Relaxed structures from a DFT study of CH2CCCHCHCH adsorbed on Rh(211)

They can include metastable forms and reference structures, such as a clean host or a free molecule. Learned potentials proposed many of the starting structures, and made any amorphous part.

A slab (C6H5Rh72), relaxed in rev-vdW-DF2 with the first 36 atoms held:
83
Lattice="10.4379 0 0 -2.0876 10.227 0 0 0 25" pbc="T T F"
Rh 9.394 0.852 6
Rh 7.307 2.557 6
Rh 5.219 4.261 6
Rh 3.131 5.966 6
Rh 1.044 7.67 6
Rh -1.044 9.375 6
Rh 3.479 0 6.778
Rh 1.392 1.704 6.778
Rh -0.696 3.409 6.778
Rh 7.654 5.114 6.778
Rh 5.567 6.818 6.778
Rh 3.479 8.523 6.778
Rh 5.915 0.852 7.556
Rh 3.827 2.557 7.556
Rh 1.74 4.261 7.556
Rh -0.348 5.966 7.556
Rh 8.002 7.67 7.556
Rh 5.915 9.375 7.556
Rh 0 0 8.334
Rh 8.35 1.704 8.334
Rh 6.263 3.409 8.334
Rh 4.175 5.114 8.334
Rh 2.088 6.818 8.334
Rh 0 8.523 8.334
Rh 2.436 0.852 9.112
Rh 0.348 2.557 9.112
Rh 8.698 4.261 9.112
Rh 6.611 5.966 9.112
Rh 4.523 7.67 9.112
Rh 2.436 9.375 9.112
Rh 6.959 0 9.89
Rh 4.871 1.704 9.89
Rh 2.783 3.409 9.89
Rh 0.696 5.114 9.89
Rh -1.392 6.818 9.89
Rh 6.959 8.523 9.89
Rh 9.376 0.843 10.626
Rh 3.126 5.948 10.644
Rh 1.036 7.652 10.644
Rh -1.043 9.357 10.623
Rh 7.29 2.541 10.66
Rh 5.212 4.25 10.653
Rh 1.378 1.674 11.407
Rh 9.713 3.374 11.42
Rh 7.635 5.091 11.409
Rh 5.55 6.8 11.409
Rh 3.459 8.503 11.408
Rh 1.358 10.206 11.437
Rh 5.905 0.858 12.19
Rh 3.797 2.516 12.201
Rh 1.746 4.258 12.173
Rh -0.342 5.965 12.181
Rh 7.996 7.66 12.165
Rh 5.904 9.379 12.169
Rh 0.003 0.018 12.939
Rh 6.263 3.409 13.031
Rh 4.18 5.102 13.031
Rh 2.114 6.812 13.005
Rh 0.03 8.512 13.041
Rh 8.367 1.721 13.134
Rh 0.371 2.612 13.714
Rh 8.693 4.307 13.727
Rh 6.606 5.964 13.719
Rh 4.528 7.661 13.718
Rh 2.462 9.363 13.713
Rh 2.355 0.795 13.985
Rh 4.827 1.672 14.427
Rh 2.768 3.402 14.424
Rh 0.683 5.098 14.417
Rh -1.397 6.866 14.442
Rh 6.959 8.52 14.422
Rh 4.811 10.21 14.516
C 9.95 0.103 14.925
C 8.785 0.956 14.992
C -0.077 8.353 15.094
H 0.777 7.81 15.54
C 0.767 0.351 15.622
C -0.216 9.674 15.697
C 7.857 1.169 16.046
H 7.34 2.129 16.125
H 0.772 1.177 16.345
H 0.505 9.901 16.493
H 7.977 0.606 16.98

A slab (C6H5Rh72), relaxed in rev-vdW-DF2 with the first 36 atoms held:
83
Lattice="10.4379 0 0 -2.0876 10.227 0 0 0 25" pbc="T T F"
Rh 9.394 0.852 6
Rh 7.307 2.557 6
Rh 5.219 4.261 6
Rh 3.131 5.966 6
Rh 1.044 7.67 6
Rh -1.044 9.375 6
Rh 3.479 0 6.778
Rh 1.392 1.704 6.778
Rh -0.696 3.409 6.778
Rh 7.654 5.114 6.778
Rh 5.567 6.818 6.778
Rh 3.479 8.523 6.778
Rh 5.915 0.852 7.556
Rh 3.827 2.557 7.556
Rh 1.74 4.261 7.556
Rh -0.348 5.966 7.556
Rh 8.002 7.67 7.556
Rh 5.915 9.375 7.556
Rh 0 0 8.334
Rh 8.35 1.704 8.334
Rh 6.263 3.409 8.334
Rh 4.175 5.114 8.334
Rh 2.088 6.818 8.334
Rh 0 8.523 8.334
Rh 2.436 0.852 9.112
Rh 0.348 2.557 9.112
Rh 8.698 4.261 9.112
Rh 6.611 5.966 9.112
Rh 4.523 7.67 9.112
Rh 2.436 9.375 9.112
Rh 6.959 0 9.89
Rh 4.871 1.704 9.89
Rh 2.783 3.409 9.89
Rh 0.696 5.114 9.89
Rh -1.392 6.818 9.89
Rh 6.959 8.523 9.89
Rh 9.376 0.835 10.637
Rh 5.218 4.255 10.641
Rh 3.123 5.943 10.647
Rh 1.04 7.649 10.642
Rh -1.049 9.362 10.637
Rh 7.295 2.541 10.655
Rh 1.373 1.673 11.419
Rh 9.713 3.37 11.423
Rh 7.642 5.09 11.404
Rh 5.552 6.798 11.409
Rh 3.461 8.499 11.409
Rh 1.372 10.217 11.399
Rh 5.908 0.853 12.183
Rh 3.824 2.547 12.176
Rh 1.736 4.253 12.182
Rh -0.352 5.975 12.194
Rh 8.001 7.666 12.171
Rh 5.901 9.374 12.175
Rh 0.008 0.04 13.018
Rh 6.268 3.408 13.018
Rh 4.181 5.097 13.029
Rh 2.102 6.799 13.011
Rh 0.002 8.505 13.003
Rh 8.364 1.734 13.129
Rh 0.374 2.599 13.746
Rh 8.7 4.31 13.726
Rh 6.615 5.932 13.703
Rh 4.505 7.644 13.708
Rh 2.458 9.347 13.699
Rh 2.424 0.795 13.846
Rh 4.838 1.682 14.416
Rh 2.766 3.356 14.418
Rh 0.685 5.106 14.425
Rh -1.392 6.887 14.487
Rh 6.875 8.416 14.463
Rh 4.786 10.207 14.509
C 9.808 0.084 14.918
C 0.171 9.253 14.925
C 8.712 1.002 14.994
H 1.147 8.974 15.409
C -0.92 8.72 15.751
C 8.228 9.381 15.879
C 7.77 1.213 16.038
H 7.265 2.178 16.124
H -0.597 8.196 16.663
H 7.752 9.332 16.869
H 7.875 0.649 16.975

A slab (C6H5Rh72), relaxed in rev-vdW-DF2 with the first 36 atoms held:
83
Lattice="10.4379 0 0 -2.0876 10.227 0 0 0 25" pbc="T T F"
Rh 9.394 0.852 6
Rh 7.307 2.557 6
Rh 5.219 4.261 6
Rh 3.131 5.966 6
Rh 1.044 7.67 6
Rh -1.044 9.375 6
Rh 3.479 0 6.778
Rh 1.392 1.704 6.778
Rh -0.696 3.409 6.778
Rh 7.654 5.114 6.778
Rh 5.567 6.818 6.778
Rh 3.479 8.523 6.778
Rh 5.915 0.852 7.556
Rh 3.827 2.557 7.556
Rh 1.74 4.261 7.556
Rh -0.348 5.966 7.556
Rh 8.002 7.67 7.556
Rh 5.915 9.375 7.556
Rh 0 0 8.334
Rh 8.35 1.704 8.334
Rh 6.263 3.409 8.334
Rh 4.175 5.114 8.334
Rh 2.088 6.818 8.334
Rh 0 8.523 8.334
Rh 2.436 0.852 9.112
Rh 0.348 2.557 9.112
Rh 8.698 4.261 9.112
Rh 6.611 5.966 9.112
Rh 4.523 7.67 9.112
Rh 2.436 9.375 9.112
Rh 6.959 0 9.89
Rh 4.871 1.704 9.89
Rh 2.783 3.409 9.89
Rh 0.696 5.114 9.89
Rh -1.392 6.818 9.89
Rh 6.959 8.523 9.89
Rh 9.38 0.832 10.65
Rh 5.21 4.247 10.645
Rh 3.109 5.953 10.645
Rh -1.049 9.369 10.636
Rh 7.294 2.539 10.651
Rh 1.034 7.653 10.654
Rh 1.374 1.68 11.401
Rh 9.721 3.386 11.403
Rh 7.636 5.09 11.411
Rh 5.557 6.787 11.411
Rh 3.452 8.483 11.416
Rh 1.378 10.202 11.396
Rh 5.916 0.866 12.184
Rh 3.821 2.55 12.183
Rh 1.727 4.257 12.177
Rh -0.341 5.971 12.175
Rh 7.988 7.652 12.184
Rh 5.913 9.368 12.177
Rh 8.345 1.703 13.017
Rh 4.167 5.173 13.001
Rh -0.003 8.529 13.003
Rh 8.351 10.206 13.021
Rh 6.268 3.398 13.079
Rh 2.111 6.851 13.176
Rh 2.425 0.821 13.7
Rh 0.324 2.51 13.684
Rh 8.755 4.241 13.698
Rh 4.559 7.717 13.723
Rh 2.438 9.411 13.706
Rh 6.661 5.944 13.869
Rh 4.844 1.652 14.446
Rh -1.383 6.821 14.411
Rh 6.949 8.51 14.427
Rh 4.857 10.216 14.422
Rh 2.7 3.277 14.496
Rh 0.652 5.056 14.491
C 5.675 4.194 14.884
C 4.294 4.57 14.905
C 1.833 6.653 15.159
H 1.299 7.49 15.634
C 6.652 4.787 15.738
H 7.596 4.26 15.925
C 3.378 4.719 15.987
C 2.263 5.629 16.056
H 6.314 5.425 16.566
H 3.644 4.229 16.933
H 1.794 5.665 17.048

A slab (C6H5Rh72), relaxed in rev-vdW-DF2 with the first 36 atoms held:
83
Lattice="10.4379 0 0 -2.0876 10.227 0 0 0 25" pbc="T T F"
Rh 9.394 0.852 6
Rh 7.307 2.557 6
Rh 5.219 4.261 6
Rh 3.131 5.966 6
Rh 1.044 7.67 6
Rh -1.044 9.375 6
Rh 3.479 0 6.778
Rh 1.392 1.704 6.778
Rh -0.696 3.409 6.778
Rh 7.654 5.114 6.778
Rh 5.567 6.818 6.778
Rh 3.479 8.523 6.778
Rh 5.915 0.852 7.556
Rh 3.827 2.557 7.556
Rh 1.74 4.261 7.556
Rh -0.348 5.966 7.556
Rh 8.002 7.67 7.556
Rh 5.915 9.375 7.556
Rh 0 0 8.334
Rh 8.35 1.704 8.334
Rh 6.263 3.409 8.334
Rh 4.175 5.114 8.334
Rh 2.088 6.818 8.334
Rh 0 8.523 8.334
Rh 2.436 0.852 9.112
Rh 0.348 2.557 9.112
Rh 8.698 4.261 9.112
Rh 6.611 5.966 9.112
Rh 4.523 7.67 9.112
Rh 2.436 9.375 9.112
Rh 6.959 0 9.89
Rh 4.871 1.704 9.89
Rh 2.783 3.409 9.89
Rh 0.696 5.114 9.89
Rh -1.392 6.818 9.89
Rh 6.959 8.523 9.89
Rh 5.219 4.261 10.642
Rh 9.385 0.829 10.669
Rh 7.3 2.543 10.655
Rh 3.122 5.954 10.658
Rh 1.029 7.654 10.663
Rh -1.049 9.361 10.682
Rh 1.375 1.674 11.403
Rh 9.72 3.381 11.392
Rh 7.63 5.102 11.42
Rh 5.555 6.799 11.406
Rh 3.458 8.497 11.39
Rh 1.372 10.211 11.393
Rh 5.919 0.85 12.169
Rh 3.83 2.564 12.169
Rh 1.734 4.263 12.172
Rh -0.364 5.969 12.179
Rh 7.997 7.655 12.184
Rh 5.931 9.351 12.203
Rh 8.367 1.663 13.026
Rh 6.262 3.397 13.026
Rh 4.184 5.112 13.039
Rh 2.055 6.82 13.031
Rh 0 8.536 13.163
Rh -2.055 10.209 13.183
Rh 0.342 2.572 13.695
Rh 8.699 4.182 13.669
Rh 4.459 7.647 13.67
Rh 2.45 9.368 13.685
Rh 2.491 0.92 13.751
Rh 6.559 5.887 13.815
Rh 4.885 1.698 14.416
Rh 2.762 3.424 14.418
Rh 0.658 5.072 14.417
Rh 4.8 10.204 14.412
Rh 9.005 6.666 14.507
Rh 6.77 8.525 14.506
C -0.922 9.378 14.843
C 8.659 8.414 15.433
C 1.958 0.141 15.586
C 7.385 6.122 15.688
H 0.732 9.957 16.134
H 1.372 0.843 16.2
H 7.337 5.143 16.194
C 6.863 7.278 16.419
C 7.666 8.448 16.467
H 5.98 7.176 17.058
H 7.485 9.292 17.137

A slab (C6H5Rh72), relaxed in rev-vdW-DF2 with the first 36 atoms held:
83
Lattice="10.4379 0 0 -2.0876 10.227 0 0 0 25" pbc="T T F"
Rh 9.394 0.852 6
Rh 7.307 2.557 6
Rh 5.219 4.261 6
Rh 3.131 5.966 6
Rh 1.044 7.67 6
Rh -1.044 9.375 6
Rh 3.479 0 6.778
Rh 1.392 1.704 6.778
Rh -0.696 3.409 6.778
Rh 7.654 5.114 6.778
Rh 5.567 6.818 6.778
Rh 3.479 8.523 6.778
Rh 5.915 0.852 7.556
Rh 3.827 2.557 7.556
Rh 1.74 4.261 7.556
Rh -0.348 5.966 7.556
Rh 8.002 7.67 7.556
Rh 5.915 9.375 7.556
Rh 0 0 8.334
Rh 8.35 1.704 8.334
Rh 6.263 3.409 8.334
Rh 4.175 5.114 8.334
Rh 2.088 6.818 8.334
Rh 0 8.523 8.334
Rh 2.436 0.852 9.112
Rh 0.348 2.557 9.112
Rh 8.698 4.261 9.112
Rh 6.611 5.966 9.112
Rh 4.523 7.67 9.112
Rh 2.436 9.375 9.112
Rh 6.959 0 9.89
Rh 4.871 1.704 9.89
Rh 2.783 3.409 9.89
Rh 0.696 5.114 9.89
Rh -1.392 6.818 9.89
Rh 6.959 8.523 9.89
Rh 7.3 2.545 10.648
Rh 5.207 4.253 10.637
Rh -1.053 9.359 10.649
Rh 9.388 0.837 10.651
Rh 3.112 5.961 10.661
Rh 1.035 7.664 10.658
Rh 1.373 1.674 11.39
Rh 9.732 3.389 11.402
Rh 7.646 5.087 11.424
Rh 5.542 6.799 11.404
Rh 3.463 8.512 11.4
Rh 1.367 10.21 11.407
Rh 5.902 0.862 12.188
Rh 3.823 2.563 12.168
Rh 1.733 4.263 12.191
Rh -0.347 5.951 12.209
Rh 8.005 7.671 12.179
Rh 5.906 9.386 12.187
Rh 6.207 3.44 12.975
Rh 4.158 5.106 13.023
Rh 2.081 6.821 13.041
Rh 0 8.526 13.043
Rh -2.076 10.22 13.024
Rh 8.346 1.68 13.068
Rh 2.425 0.859 13.697
Rh 0.367 2.541 13.741
Rh 6.579 5.983 13.702
Rh 4.503 7.673 13.704
Rh 2.433 9.368 13.709
Rh 8.611 4.232 13.812
Rh 4.807 1.695 14.431
Rh 8.967 6.821 14.419
Rh 6.915 8.495 14.421
Rh 6.925 0.024 14.482
Rh 2.759 3.378 14.5
Rh 0.656 5.212 14.546
C 8.367 2.409 14.971
C 9.629 2.969 15.284
C 7.328 1.711 15.724
H 6.386 2.314 15.824
C 2.021 4.415 16.004
C -0.484 3.926 16.307
H 2.827 5.01 16.463
H 7.638 1.317 16.707
C 0.771 4.485 16.674
H 9.105 4.268 16.915
H 0.72 5.159 17.539
